Relaxed structures from a DFT study of CH2NC adsorbed on Si-terminated IrSi(011) (axes b < a < c)

They can include metastable forms and reference structures, such as a clean host or a free molecule. Learned potentials proposed many of the starting structures, and made any amorphous part.

A slab (C2H2Ir48NSi48), relaxed in rev-vdW-DF2 with the first 48 atoms held:
101
Lattice="13.176 0 0 -5.5698 11.9409 0 0 0 22.5" pbc="T T F"
Si 6.923 2.416 6
Si -0.296 2.818 6
Si 2.237 5.401 6
Si 8.194 5.803 6
Si -2.449 8.386 6
Si 3.507 8.788 6
Si 6.04 11.371 6
Si -1.179 11.774 6
Ir 0.398 0.6 6.788
Ir 4.62 2.107 6.788
Ir 8.888 3.585 6.788
Ir -0.066 5.092 6.788
Ir 4.201 6.571 6.788
Ir 8.423 8.078 6.788
Ir -0.485 9.556 6.788
Ir 3.737 11.063 6.788
Ir 6.696 0.194 7.05
Ir 10.963 1.672 7.05
Ir 2.009 3.179 7.05
Ir 6.277 4.657 7.05
Ir -2.677 6.164 7.05
Ir 1.59 7.643 7.05
Ir 5.812 9.15 7.05
Ir -3.096 10.628 7.05
Si 2.703 0.961 7.837
Si 8.66 1.364 7.837
Si 11.193 3.947 7.837
Si 3.973 4.349 7.837
Si 6.506 6.932 7.837
Si -0.713 7.334 7.837
Si 1.82 9.917 7.837
Si 7.777 10.319 7.837
Si 12.434 0.724 8.916
Si 5.215 1.126 8.916
Si 7.747 3.709 8.916
Si 0.528 4.111 8.916
Si 3.061 6.694 8.916
Si 9.018 7.096 8.916
Si -1.625 9.68 8.916
Si 4.331 10.082 8.916
Ir 10.131 0.415 9.704
Ir 1.222 1.894 9.704
Ir 5.444 3.401 9.704
Ir 9.712 4.879 9.704
Ir 0.758 6.386 9.704
Ir 5.025 7.864 9.704
Ir -3.929 9.371 9.704
Ir 0.339 10.849 9.704
Ir 3.317 0 9.918
Ir 7.522 1.509 9.916
Ir -1.379 2.97 9.909
Ir 2.845 4.497 9.919
Ir 7.11 5.965 9.919
Ir -1.85 7.473 9.906
Ir 2.428 8.949 9.946
Ir 6.644 10.463 9.914
Si 3.512 2.28 10.748
Si -1.175 5.262 10.729
Si 0.138 8.616 10.726
Si 2.623 11.244 10.745
Si -4.547 11.609 10.75
Si 9.508 2.653 10.753
Si 4.795 5.652 10.764
Si 7.316 8.25 10.752
Si 0.115 2.149 11.878
Si 6.144 2.515 11.892
Si 8.587 5.139 11.88
Si 1.411 5.489 11.852
Si 3.968 8.133 11.878
Si -3.203 8.493 11.876
Si -0.743 11.101 11.893
Si 5.274 11.483 11.886
Ir 6.854 0.297 12.622
Ir 10.981 1.872 12.614
Ir 2.175 3.304 12.575
Ir 6.252 4.887 12.555
Ir -2.515 6.263 12.557
Ir 6.002 9.28 12.613
Ir -3.042 10.823 12.596
Ir 1.693 7.739 12.687
Ir 4.205 1.362 12.813
Ir 8.368 2.91 12.805
Ir -0.49 4.334 12.757
Ir 8.034 7.339 12.81
Ir -0.954 8.815 12.775
Ir 3.327 10.308 12.783
Ir 7.517 11.86 12.818
Ir 3.761 5.941 13.139
Si 9.108 0.652 13.41
Si 1.88 1.08 13.422
Si 4.404 3.639 13.439
Si 10.354 4.072 13.421
Si 8.261 9.625 13.421
Si 0.999 9.989 13.413
Si 5.753 7.091 13.484
Si -0.366 6.6 13.665
C 2.271 6.585 14.331
N 1.642 6.261 15.345
C 0.221 6.544 15.511
H 0.072 7.51 16.023
H -0.254 5.753 16.109

A slab (C2H2Ir48NSi48), relaxed in rev-vdW-DF2 with the first 48 atoms held:
101
Lattice="13.176 0 0 -5.5698 11.9409 0 0 0 22.5" pbc="T T F"
Si 6.923 2.416 6
Si -0.296 2.818 6
Si 2.237 5.401 6
Si 8.194 5.803 6
Si -2.449 8.386 6
Si 3.507 8.788 6
Si 6.04 11.371 6
Si -1.179 11.774 6
Ir 0.398 0.6 6.788
Ir 4.62 2.107 6.788
Ir 8.888 3.585 6.788
Ir -0.066 5.092 6.788
Ir 4.201 6.571 6.788
Ir 8.423 8.078 6.788
Ir -0.485 9.556 6.788
Ir 3.737 11.063 6.788
Ir 6.696 0.194 7.05
Ir 10.963 1.672 7.05
Ir 2.009 3.179 7.05
Ir 6.277 4.657 7.05
Ir -2.677 6.164 7.05
Ir 1.59 7.643 7.05
Ir 5.812 9.15 7.05
Ir -3.096 10.628 7.05
Si 2.703 0.961 7.837
Si 8.66 1.364 7.837
Si 11.193 3.947 7.837
Si 3.973 4.349 7.837
Si 6.506 6.932 7.837
Si -0.713 7.334 7.837
Si 1.82 9.917 7.837
Si 7.777 10.319 7.837
Si 12.434 0.724 8.916
Si 5.215 1.126 8.916
Si 7.747 3.709 8.916
Si 0.528 4.111 8.916
Si 3.061 6.694 8.916
Si 9.018 7.096 8.916
Si -1.625 9.68 8.916
Si 4.331 10.082 8.916
Ir 10.131 0.415 9.704
Ir 1.222 1.894 9.704
Ir 5.444 3.401 9.704
Ir 9.712 4.879 9.704
Ir 0.758 6.386 9.704
Ir 5.025 7.864 9.704
Ir -3.929 9.371 9.704
Ir 0.339 10.849 9.704
Ir 3.315 0.002 9.919
Ir 7.526 1.506 9.946
Ir -1.37 2.977 9.916
Ir 2.842 4.488 9.919
Ir 7.115 5.966 9.914
Ir -1.853 7.469 9.91
Ir 2.427 8.945 9.906
Ir 6.646 10.469 9.918
Si 9.524 2.653 10.745
Si 0.138 8.623 10.73
Si 2.622 11.231 10.726
Si -4.546 11.61 10.748
Si 3.537 2.257 10.765
Si -1.173 5.26 10.754
Si 4.826 5.64 10.752
Si 7.315 8.25 10.75
Si 0.125 2.154 11.892
Si 6.135 2.558 11.878
Si 8.62 5.157 11.885
Si 1.47 5.477 11.88
Si 3.923 8.15 11.876
Si -3.228 8.477 11.879
Si -0.75 11.063 11.852
Si 5.247 11.484 11.893
Ir 10.991 1.86 12.623
Ir 2.228 3.255 12.555
Ir 6.316 4.885 12.614
Ir -2.503 6.266 12.614
Ir 1.612 7.832 12.558
Ir 5.967 9.282 12.597
Ir -3.052 10.832 12.577
Ir 6.741 0.329 12.685
Ir 8.378 2.895 12.783
Ir -0.457 4.338 12.806
Ir 3.698 5.906 12.811
Ir 8.014 7.349 12.818
Ir -0.992 8.853 12.758
Ir 3.265 10.326 12.775
Ir 7.505 11.851 12.814
Ir 4.237 1.443 13.139
Si 9.073 0.652 13.413
Si 1.878 1.053 13.44
Si 10.36 4.053 13.41
Si -0.244 6.628 13.422
Si 5.673 7.078 13.421
Si 8.232 9.625 13.423
Si 4.437 3.734 13.485
Si 1.008 9.923 13.666
C 5.454 0.367 14.331
N -0.141 11.603 15.346
C 0.72 10.437 15.513
H 1.664 10.714 16.014
H 0.209 9.676 16.119

A slab (C2H2Ir48NSi48), relaxed in rev-vdW-DF2 with the first 48 atoms held:
101
Lattice="13.176 0 0 -5.5698 11.9409 0 0 0 22.5" pbc="T T F"
Si 6.923 2.416 6
Si -0.296 2.818 6
Si 2.237 5.401 6
Si 8.194 5.803 6
Si -2.449 8.386 6
Si 3.507 8.788 6
Si 6.04 11.371 6
Si -1.179 11.774 6
Ir 0.398 0.6 6.788
Ir 4.62 2.107 6.788
Ir 8.888 3.585 6.788
Ir -0.066 5.092 6.788
Ir 4.201 6.571 6.788
Ir 8.423 8.078 6.788
Ir -0.485 9.556 6.788
Ir 3.737 11.063 6.788
Ir 6.696 0.194 7.05
Ir 10.963 1.672 7.05
Ir 2.009 3.179 7.05
Ir 6.277 4.657 7.05
Ir -2.677 6.164 7.05
Ir 1.59 7.643 7.05
Ir 5.812 9.15 7.05
Ir -3.096 10.628 7.05
Si 2.703 0.961 7.837
Si 8.66 1.364 7.837
Si 11.193 3.947 7.837
Si 3.973 4.349 7.837
Si 6.506 6.932 7.837
Si -0.713 7.334 7.837
Si 1.82 9.917 7.837
Si 7.777 10.319 7.837
Si 12.434 0.724 8.916
Si 5.215 1.126 8.916
Si 7.747 3.709 8.916
Si 0.528 4.111 8.916
Si 3.061 6.694 8.916
Si 9.018 7.096 8.916
Si -1.625 9.68 8.916
Si 4.331 10.082 8.916
Ir 10.131 0.415 9.704
Ir 1.222 1.894 9.704
Ir 5.444 3.401 9.704
Ir 9.712 4.879 9.704
Ir 0.758 6.386 9.704
Ir 5.025 7.864 9.704
Ir -3.929 9.371 9.704
Ir 0.339 10.849 9.704
Ir 7.518 1.496 9.903
Ir 2.836 4.487 9.897
Ir 7.115 5.963 9.915
Ir -1.855 7.474 9.914
Ir 2.428 8.945 9.916
Ir 6.66 10.484 9.943
Ir -2.252 11.936 9.912
Ir 11.786 2.963 9.976
Si 3.512 2.279 10.742
Si 9.481 2.655 10.721
Si -1.183 5.273 10.732
Si 4.822 5.629 10.74
Si 7.314 8.243 10.746
Si 0.133 8.618 10.736
Si 2.623 11.23 10.728
Si -4.533 11.628 10.71
Si 0.154 2.112 11.871
Si 6.156 2.489 11.887
Si 8.606 5.115 11.884
Si 1.455 5.463 11.878
Si 3.907 8.085 11.884
Si -3.252 8.461 11.89
Si -0.807 11.069 11.877
Si 5.21 11.462 11.859
Ir -3.143 10.814 12.538
Ir 6.827 0.266 12.565
Ir 2.178 3.258 12.557
Ir 6.306 4.807 12.588
Ir -2.527 6.253 12.604
Ir 1.596 7.798 12.586
Ir 5.949 9.227 12.579
Ir 4.185 1.305 12.777
Ir 8.428 2.849 12.805
Ir -0.499 4.296 12.75
Ir 3.693 5.842 12.799
Ir 7.997 7.305 12.804
Ir -1.015 8.836 12.787
Ir 3.29 10.279 12.778
Ir 7.431 11.814 12.809
Ir 11.022 1.77 12.976
Si 4.411 3.59 13.415
Si 10.351 4.068 13.449
Si -0.274 6.58 13.407
Si 5.662 7.009 13.404
Si 8.201 9.591 13.445
Si 0.958 9.992 13.405
Si 9.03 0.589 13.473
Si 1.924 1.038 13.639
C 12.375 1.213 14.318
N -0.147 1.526 15.316
C 1.271 1.196 15.462
H 1.384 0.235 15.993
H 1.772 1.979 16.05

A slab (C2H2Ir48NSi48), relaxed in rev-vdW-DF2 with the first 48 atoms held:
101
Lattice="13.176 0 0 -5.5698 11.9409 0 0 0 22.5" pbc="T T F"
Si 6.923 2.416 6
Si -0.296 2.818 6
Si 2.237 5.401 6
Si 8.194 5.803 6
Si -2.449 8.386 6
Si 3.507 8.788 6
Si 6.04 11.371 6
Si -1.179 11.774 6
Ir 0.398 0.6 6.788
Ir 4.62 2.107 6.788
Ir 8.888 3.585 6.788
Ir -0.066 5.092 6.788
Ir 4.201 6.571 6.788
Ir 8.423 8.078 6.788
Ir -0.485 9.556 6.788
Ir 3.737 11.063 6.788
Ir 6.696 0.194 7.05
Ir 10.963 1.672 7.05
Ir 2.009 3.179 7.05
Ir 6.277 4.657 7.05
Ir -2.677 6.164 7.05
Ir 1.59 7.643 7.05
Ir 5.812 9.15 7.05
Ir -3.096 10.628 7.05
Si 2.703 0.961 7.837
Si 8.66 1.364 7.837
Si 11.193 3.947 7.837
Si 3.973 4.349 7.837
Si 6.506 6.932 7.837
Si -0.713 7.334 7.837
Si 1.82 9.917 7.837
Si 7.777 10.319 7.837
Si 12.434 0.724 8.916
Si 5.215 1.126 8.916
Si 7.747 3.709 8.916
Si 0.528 4.111 8.916
Si 3.061 6.694 8.916
Si 9.018 7.096 8.916
Si -1.625 9.68 8.916
Si 4.331 10.082 8.916
Ir 10.131 0.415 9.704
Ir 1.222 1.894 9.704
Ir 5.444 3.401 9.704
Ir 9.712 4.879 9.704
Ir 0.758 6.386 9.704
Ir 5.025 7.864 9.704
Ir -3.929 9.371 9.704
Ir 0.339 10.849 9.704
Ir 7.522 1.502 9.897
Ir -1.375 2.978 9.915
Ir 2.831 4.488 9.914
Ir 7.114 5.96 9.916
Ir -1.83 7.499 9.943
Ir 2.435 8.951 9.912
Ir 6.635 10.452 9.903
Ir -2.274 11.919 9.976
Si 3.503 2.288 10.732
Si 9.508 2.643 10.739
Si -1.175 5.257 10.745
Si 4.819 5.633 10.736
Si 7.309 8.244 10.727
Si 0.154 8.643 10.709
Si 2.629 11.234 10.741
Si -4.578 11.61 10.72
Si 0.116 2.128 11.884
Si 6.14 2.477 11.878
Si 8.592 5.098 11.883
Si 1.433 5.475 11.889
Si 3.878 8.082 11.877
Si -3.281 8.475 11.859
Si -0.731 11.066 11.871
Si 5.271 11.444 11.887
Ir 1.542 7.827 12.538
Ir 6.864 0.272 12.555
Ir 10.991 1.821 12.588
Ir 2.158 3.266 12.603
Ir 6.281 4.811 12.585
Ir -2.542 6.24 12.578
Ir 5.943 9.22 12.564
Ir 4.187 1.31 12.749
Ir 8.378 2.855 12.798
Ir -0.493 4.318 12.804
Ir 3.671 5.85 12.786
Ir 7.975 7.292 12.777
Ir -1.061 8.827 12.808
Ir 3.3 10.259 12.777
Ir 7.543 11.804 12.804
Ir -3.039 10.724 12.975
Si 9.096 0.604 13.415
Si 1.86 1.082 13.449
Si 4.411 3.593 13.407
Si 10.347 4.022 13.404
Si -0.291 6.604 13.444
Si 5.643 7.006 13.404
Si 8.145 9.543 13.473
Si 1.04 9.992 13.638
C -1.685 10.167 14.316
N -1.031 10.482 15.315
C 0.387 10.155 15.462
H 0.502 9.196 15.998
H 0.886 10.941 16.045
